Relaxed structures from a DFT study of these cases:
- pseudomorphic Re on Au(110)
- Re (P63/mmc)

They can include metastable forms and reference structures, such as a clean host or a free molecule. Learned potentials proposed many of the starting structures, and made any amorphous part.

Whole layers (Au11Re, net moment 1.2 μB), relaxed in r2SCAN+rVV10 with the first 3 atoms held:
12
Lattice="2.8996 0 0 0 4.1007 0 0 0 36.5" pbc="T T F"
Au 0 0 2
Au 1.45 2.05 3.45
Au 0 0 4.9
Au 1.45 2.05 6.353
Au 0 0 7.805
Au 1.45 2.05 9.256
Au 0 0 10.71
Au 1.45 2.05 12.161
Au 0 0 13.631
Au 1.45 2.05 15.027
Au 0 0 16.877
Re 1.45 2.05 17.74

Whole layers (Au11Re, net moment 1.3 μB), relaxed in r2SCAN+rVV10 with the first 3 atoms held:
12
Lattice="2.8996 0 0 0 4.1007 0 0 0 36.5" pbc="T T F"
Au 0 0 2
Au 1.45 2.05 3.45
Au 0 0 4.9
Au 1.453 2.051 6.354
Au 0.007 0.002 7.802
Au 1.46 2.053 9.258
Au 0.013 0.004 10.702
Au 1.466 2.055 12.165
Au 0.018 0.005 13.614
Au 1.468 2.056 15.038
Au 1.468 0.006 16.927
Re 0.018 2.056 17.653

Whole layers (Au11Re, net moment 0.2 μB), relaxed in PBEsol with the first 3 atoms held:
12
Lattice="2.8872 0 0 0 4.0832 0 0 0 36.3441" pbc="T T F"
Au 0 0 1.992
Au 1.444 2.042 3.435
Au 0 0 4.879
Au 1.444 2.042 6.321
Au 0 0 7.767
Au 1.444 2.042 9.209
Au 0 0 10.655
Au 1.444 2.042 12.096
Au 0 0 13.553
Au 1.444 2.042 14.948
Au 0 0 16.768
Re 1.444 2.042 17.615

Whole layers (Au11Re), relaxed in rev-vdW-DF2 with the first 3 atoms held:
12
Lattice="2.9225 0 0 0 4.133 0 0 0 36.7876" pbc="T T F"
Au 0 0 2.016
Au 1.461 2.067 3.477
Au 0 0 4.938
Au 1.461 2.067 6.401
Au 0 0 7.862
Au 1.461 2.067 9.324
Au 0 0 10.786
Au 1.461 2.067 12.248
Au 0 0 13.721
Au 1.461 2.067 15.134
Au 0 0 16.994
Re 1.461 2.067 17.823

Whole layers (Au11Re, net moment 0.8 μB), relaxed in RPBE with the first 3 atoms held:
12
Lattice="2.9686 0 0 0 4.1982 0 0 0 37.368" pbc="T T F"
Au 0 0 2.048
Au 1.484 2.099 3.532
Au 0 0 5.016
Au 1.484 2.099 6.505
Au 0 0 7.988
Au 1.484 2.099 9.478
Au 0 0 10.958
Au 1.484 2.099 12.454
Au 0 0 13.94
Au 1.484 2.099 15.395
Au 0 0 17.331
Re 1.484 2.099 18.114

Whole layers (Au11Re2, net moment 0.4 μB), relaxed in r2SCAN+rVV10 with the first 3 atoms held:
13
Lattice="2.8996 0 0 0 4.1007 0 0 0 36.5" pbc="T T F"
Au 0 0 2
Au 1.45 2.05 3.45
Au 0 0 4.9
Au 1.45 2.05 6.351
Au 0.001 0 7.804
Au 1.451 2.05 9.253
Au 0.003 0 10.704
Au 1.454 2.05 12.163
Au 0.004 0 13.594
Au 1.444 2.051 15.092
Au 2.899 0 16.453
Re 1.591 2.05 18.076
Re 2.547 0 19.071

Whole layers (Au11Re2), relaxed in PBEsol with the first 3 atoms held:
13
Lattice="2.8872 0 0 0 4.0832 0 0 0 36.3441" pbc="T T F"
Au 0 0 1.992
Au 1.444 2.042 3.435
Au 0 0 4.879
Au 1.446 2.042 6.32
Au 0.005 0 7.77
Au 1.453 2.042 9.209
Au 0.013 0 10.658
Au 1.461 2.042 12.106
Au 0.02 0 13.537
Au 1.459 2.042 15.022
Au 0.024 0 16.386
Re 1.604 2.042 18.004
Re 2.622 0 18.987

Whole layers (Au11Re2), relaxed in rev-vdW-DF2 with the first 3 atoms held:
13
Lattice="2.9225 0 0 0 4.133 0 0 0 36.7876" pbc="T T F"
Au 0 0 2.016
Au 1.461 2.067 3.477
Au 0 0 4.938
Au 1.461 2.067 6.399
Au 2.921 0 7.865
Au 1.459 2.067 9.324
Au 2.92 0 10.788
Au 1.459 2.067 12.256
Au 2.919 0 13.702
Au 1.448 2.067 15.21
Au 2.917 0 16.582
Re 1.609 2.067 18.22
Re 2.587 0 19.205

Whole layers (Au11Re2), relaxed in RPBE with the first 3 atoms held:
13
Lattice="2.9686 0 0 0 4.1982 0 0 0 37.368" pbc="T T F"
Au 0 0 2.048
Au 1.484 2.099 3.532
Au 0 0 5.016
Au 1.484 2.1 6.502
Au 0 0.001 7.991
Au 1.485 2.101 9.473
Au 0.002 0.002 10.961
Au 1.486 2.102 12.455
Au 0.002 0.003 13.922
Au 1.475 2.102 15.463
Au 2.966 0.003 16.841
Re 1.659 2.104 18.524
Re 2.642 0.005 19.474

Whole layers (Au11Re2), relaxed in r2SCAN+rVV10 with the first 3 atoms held:
13
Lattice="2.8996 0 0 0 4.1007 0 0 0 36.5" pbc="T T F"
Au 0 0 2
Au 1.45 2.05 3.45
Au 0 0 4.9
Au 1.45 2.05 6.35
Au 0 0 7.809
Au 1.45 2.05 9.255
Au 0 0 10.711
Au 1.45 2.05 12.17
Au 0 0 13.602
Au 1.45 2.05 15.107
Au 0 0 16.451
Re 1.45 2.05 18.134
Re 0 0 19.039

Whole layers (Au11Re2), relaxed in r2SCAN+rVV10 with the first 3 atoms held:
13
Lattice="2.8996 0 0 0 4.1007 0 0 0 36.5" pbc="T T F"
Au 0 0 2
Au 1.45 2.05 3.45
Au 0 0 4.9
Au 1.45 2.05 6.351
Au 0 0 7.805
Au 1.45 2.05 9.25
Au 0 0 10.706
Au 1.45 2.05 12.158
Au 0 0 13.607
Au 1.45 2.05 15.054
Au 0 0 16.524
Re 1.45 2.05 17.89
Re 1.45 0 19.171

Whole layers (Au11Re2, net moment 0.5 μB), relaxed in r2SCAN+rVV10 with the first 3 atoms held:
13
Lattice="2.8996 0 0 0 4.1007 0 0 0 36.5" pbc="T T F"
Au 0 0 2
Au 1.45 2.05 3.45
Au 0 0 4.9
Au 1.45 2.05 6.35
Au 0 0 7.81
Au 1.45 2.05 9.253
Au 0 0 10.714
Au 1.45 2.05 12.164
Au 0 0 13.604
Au 1.45 2.05 15.11
Au 0 0 16.447
Re 0 2.05 18.307
Re 1.45 0 18.895

Whole layers (Au11Re2), relaxed in r2SCAN+rVV10 with the first 3 atoms held:
13
Lattice="2.8996 0 0 0 4.1007 0 0 0 36.5" pbc="T T F"
Au 0 0 2
Au 1.45 2.05 3.45
Au 0 0 4.9
Au 1.45 2.05 6.347
Au 0 0 7.8
Au 1.45 2.05 9.243
Au 0 0 10.695
Au 1.45 2.05 12.151
Au 0 0 13.569
Au 1.45 2.05 15.097
Au 0 0 16.393
Re 0 2.05 18.164
Re 0 0 19.423

Whole layers (Au11Re2, net moment 0.4 μB), relaxed in r2SCAN+rVV10 with the first 3 atoms held:
13
Lattice="2.8996 0 0 0 4.1007 0 0 0 36.5" pbc="T T F"
Au 0 0 2
Au 1.45 2.05 3.45
Au 0 0 4.9
Au 1.449 2.051 6.351
Au 2.898 0.001 7.804
Au 1.447 2.052 9.253
Au 2.895 0.002 10.704
Au 1.443 2.052 12.163
Au 2.891 0.002 13.594
Au 1.45 2.053 15.092
Au 2.894 0.003 16.452
Re 1.299 2.053 18.078
Re 0.341 0.003 19.072

Whole layers (Au11Re3), relaxed in PBEsol with the first 3 atoms held:
14
Lattice="2.8872 0 0 0 4.0832 0 0 0 36.3441" pbc="T T F"
Au 0 0 1.991
Au 1.444 2.042 3.435
Au 0 0 4.879
Au 1.44 2.042 6.318
Au 2.878 0 7.775
Au 1.43 2.042 9.205
Au 2.868 0 10.667
Au 1.419 2.042 12.097
Au 2.857 0 13.559
Au 1.405 2.042 15.005
Au 2.857 0 16.438
Re 1.454 2.042 17.909
Re 2.731 0 19.215
Re 1.448 2.042 20.245

Whole layers (Au11Re3), relaxed in rev-vdW-DF2 with the first 3 atoms held:
14
Lattice="2.9225 0 0 0 4.133 0 0 0 36.7876" pbc="T T F"
Au 0 0 2.016
Au 1.461 2.067 3.477
Au 0 0 4.938
Au 1.461 2.067 6.397
Au 0 0 7.871
Au 1.462 2.067 9.32
Au 0.001 0 10.799
Au 1.461 2.067 12.248
Au 2.92 0.001 13.727
Au 1.454 2.067 15.193
Au 0.007 0.001 16.638
Re 1.516 2.068 18.123
Re 2.777 0.001 19.433
Re 1.525 2.067 20.462

Whole layers (Au11Re3), relaxed in RPBE with the first 3 atoms held:
14
Lattice="2.9686 0 0 0 4.1982 0 0 0 37.368" pbc="T T F"
Au 0 0 2.048
Au 1.484 2.099 3.532
Au 0 0 5.016
Au 1.486 2.099 6.499
Au 0.004 0 7.997
Au 1.491 2.099 9.468
Au 0.01 0 10.973
Au 1.496 2.099 12.445
Au 0.013 0 13.949
Au 1.493 2.099 15.44
Au 0.026 0 16.904
Re 1.562 2.099 18.403
Re 2.821 0 19.72
Re 1.586 2.099 20.735

Whole layers (Au11Re3), relaxed in r2SCAN+rVV10 with the first 3 atoms held:
14
Lattice="2.8996 0 0 0 4.1007 0 0 0 36.5" pbc="T T F"
Au 0 0 2
Au 1.45 2.05 3.45
Au 0 0 4.9
Au 1.451 2.05 6.348
Au 0.003 0 7.813
Au 1.454 2.05 9.25
Au 0.006 0 10.719
Au 1.457 2.05 12.156
Au 0.008 0 13.626
Au 1.459 2.05 15.078
Au 0.01 0 16.506
Re 1.46 2.05 18.005
Re 0.012 0 19.285
Re 1.46 2.05 20.311

Whole layers (Au11Re3), relaxed in r2SCAN+rVV10 with the first 3 atoms held:
14
Lattice="2.8996 0 0 0 4.1007 0 0 0 36.5" pbc="T T F"
Au 0 0 2
Au 1.45 2.05 3.45
Au 0 0 4.9
Au 1.45 2.05 6.348
Au 0 0 7.801
Au 1.45 2.05 9.248
Au 0 0 10.698
Au 1.45 2.051 12.157
Au 0 0 13.585
Au 1.45 2.051 15.091
Au 0 0.001 16.43
Re 1.45 2.051 18.085
Re 0 0.001 19.08
Re 0 2.051 20.358

Whole layers (Au11Re3), relaxed in r2SCAN+rVV10 with the first 3 atoms held:
14
Lattice="2.8996 0 0 0 4.1007 0 0 0 36.5" pbc="T T F"
Au 0 0 2
Au 1.45 2.05 3.45
Au 0 0 4.9
Au 1.45 2.05 6.348
Au 0 0 7.804
Au 1.45 2.05 9.248
Au 0 0 10.706
Au 1.45 2.05 12.152
Au 0 0 13.61
Au 1.45 2.051 15.061
Au 0 0 16.564
Re 1.45 2.051 17.832
Re 1.45 0 19.342
Re 0 2.051 20.052

Whole layers (Au11Re3), relaxed in r2SCAN+rVV10 with the first 3 atoms held:
14
Lattice="2.8996 0 0 0 4.1007 0 0 0 36.5" pbc="T T F"
Au 0 0 2
Au 1.45 2.05 3.45
Au 0 0 4.9
Au 1.45 2.05 6.35
Au 0 0 7.807
Au 1.45 2.05 9.251
Au 0 0 10.711
Au 1.45 2.05 12.159
Au 0 0 13.62
Au 1.45 2.05 15.065
Au 0 0 16.576
Re 1.45 2.05 17.895
Re 1.45 0 19.358
Re 1.45 2.05 20.574

Whole layers (Au11Re3), relaxed in r2SCAN+rVV10 with the first 3 atoms held:
14
Lattice="2.8996 0 0 0 4.1007 0 0 0 36.5" pbc="T T F"
Au 0 0 2
Au 1.45 2.05 3.45
Au 0 0 4.9
Au 1.45 2.05 6.347
Au 0 0 7.806
Au 1.45 2.05 9.248
Au 0 0 10.705
Au 1.45 2.05 12.16
Au 0 0 13.583
Au 1.45 2.05 15.122
Au 0 0 16.432
Re 0 2.05 18.185
Re 1.45 0 19.006
Re 1.45 2.05 20.398

Whole layers (Au11Re3), relaxed in r2SCAN+rVV10 with the first 3 atoms held:
14
Lattice="2.8996 0 0 0 4.1007 0 0 0 36.5" pbc="T T F"
Au 0 0 2
Au 1.45 2.05 3.45
Au 0 0 4.9
Au 1.45 2.05 6.348
Au 0 0 7.813
Au 1.45 2.05 9.253
Au 0 0 10.718
Au 1.45 2.05 12.167
Au 0 0 13.607
Au 1.45 2.05 15.115
Au 0 0 16.468
Re 0 2.05 18.139
Re 1.45 0 19.301
Re 0 2.051 20.415

Whole layers (Au11Re3, net moment 0.6 μB), relaxed in r2SCAN+rVV10 with the first 3 atoms held:
14
Lattice="2.8996 0 0 0 4.1007 0 0 0 36.5" pbc="T T F"
Au 0 0 2
Au 1.45 2.05 3.45
Au 0 0 4.9
Au 1.45 2.05 6.346
Au 0 0 7.805
Au 1.45 2.05 9.249
Au 0 4.1 10.701
Au 1.45 2.05 12.162
Au 0 4.1 13.573
Au 1.45 2.05 15.127
Au 0 4.099 16.401
Re 0 2.049 18.095
Re 0 4.099 19.643
Re 1.45 2.049 20.29

Whole layers (Au11Re3), relaxed in r2SCAN+rVV10 with the first 3 atoms held:
14
Lattice="2.8996 0 0 0 4.1007 0 0 0 36.5" pbc="T T F"
Au 0 0 2
Au 1.45 2.05 3.45
Au 0 0 4.9
Au 1.45 2.05 6.348
Au 0 0 7.806
Au 1.45 2.05 9.251
Au 0 0 10.704
Au 1.45 2.05 12.163
Au 0 0 13.579
Au 1.45 2.05 15.116
Au 0 4.1 16.416
Re 0 2.05 18.124
Re 0 4.1 19.551
Re 0 2.05 20.765

Whole layers (Au11Re3), relaxed in r2SCAN+rVV10 with the first 3 atoms held:
14
Lattice="2.8996 0 0 0 4.1007 0 0 0 36.5" pbc="T T F"
Au 0 0 2
Au 1.45 2.05 3.45
Au 0 0 4.9
Au 1.456 2.05 6.348
Au 0.012 4.1 7.812
Au 1.469 2.049 9.25
Au 0.026 4.099 10.717
Au 1.481 2.049 12.156
Au 0.035 4.099 13.623
Au 1.481 2.048 15.077
Au 0.046 4.098 16.509
Re 1.552 2.048 17.995
Re 2.79 4.097 19.291
Re 1.549 2.047 20.322

Whole layers (Au11Re, net moment 0.8 μB), relaxed in r2SCAN+rVV10 with the first 3 atoms held:
12
Lattice="2.8996 0 0 0 4.1007 0 0 0 36.5" pbc="T T F"
Au 0 0 2
Au 1.45 2.05 3.45
Au 0 0 4.9
Au 1.45 2.05 6.344
Au 0 0 7.807
Au 1.45 2.05 9.24
Au 0 0 10.715
Au 1.45 2.05 12.133
Au 0 0 13.638
Au 1.45 2.05 15.023
Re 0 0 16.529
Au 1.45 2.05 17.752

Whole layers (Au11Re), relaxed in PBEsol with the first 3 atoms held:
12
Lattice="2.8872 0 0 0 4.0832 0 0 0 36.3441" pbc="T T F"
Au 0 0 1.992
Au 1.444 2.042 3.435
Au 0 0 4.879
Au 1.444 2.042 6.314
Au 0 0 7.773
Au 1.444 2.042 9.197
Au 0 0 10.67
Au 1.444 2.042 12.076
Au 0 0 13.579
Au 1.444 2.042 14.935
Re 0 0 16.438
Au 1.444 2.042 17.633

Whole layers (Au11Re), relaxed in rev-vdW-DF2 with the first 3 atoms held:
12
Lattice="2.9225 0 0 0 4.133 0 0 0 36.7876" pbc="T T F"
Au 0 0 2.016
Au 1.461 2.067 3.477
Au 0 0 4.938
Au 1.461 2.067 6.393
Au 0 0 7.871
Au 1.461 2.067 9.313
Au 0 0 10.807
Au 1.461 2.067 12.229
Au 0 0 13.753
Au 1.461 2.067 15.123
Re 0 0 16.63
Au 1.461 2.067 17.848

Whole layers (Au11Re, net moment 0.6 μB), relaxed in RPBE with the first 3 atoms held:
12
Lattice="2.9686 0 0 0 4.1982 0 0 0 37.368" pbc="T T F"
Au 0 0 2.048
Au 1.484 2.099 3.532
Au 0 0 5.016
Au 1.484 2.099 6.494
Au 0 0 7.996
Au 1.484 2.099 9.46
Au 0 0 10.979
Au 1.484 2.099 12.422
Au 0 0 13.977
Au 1.484 2.099 15.366
Re 0 0 16.884
Au 1.484 2.099 18.123
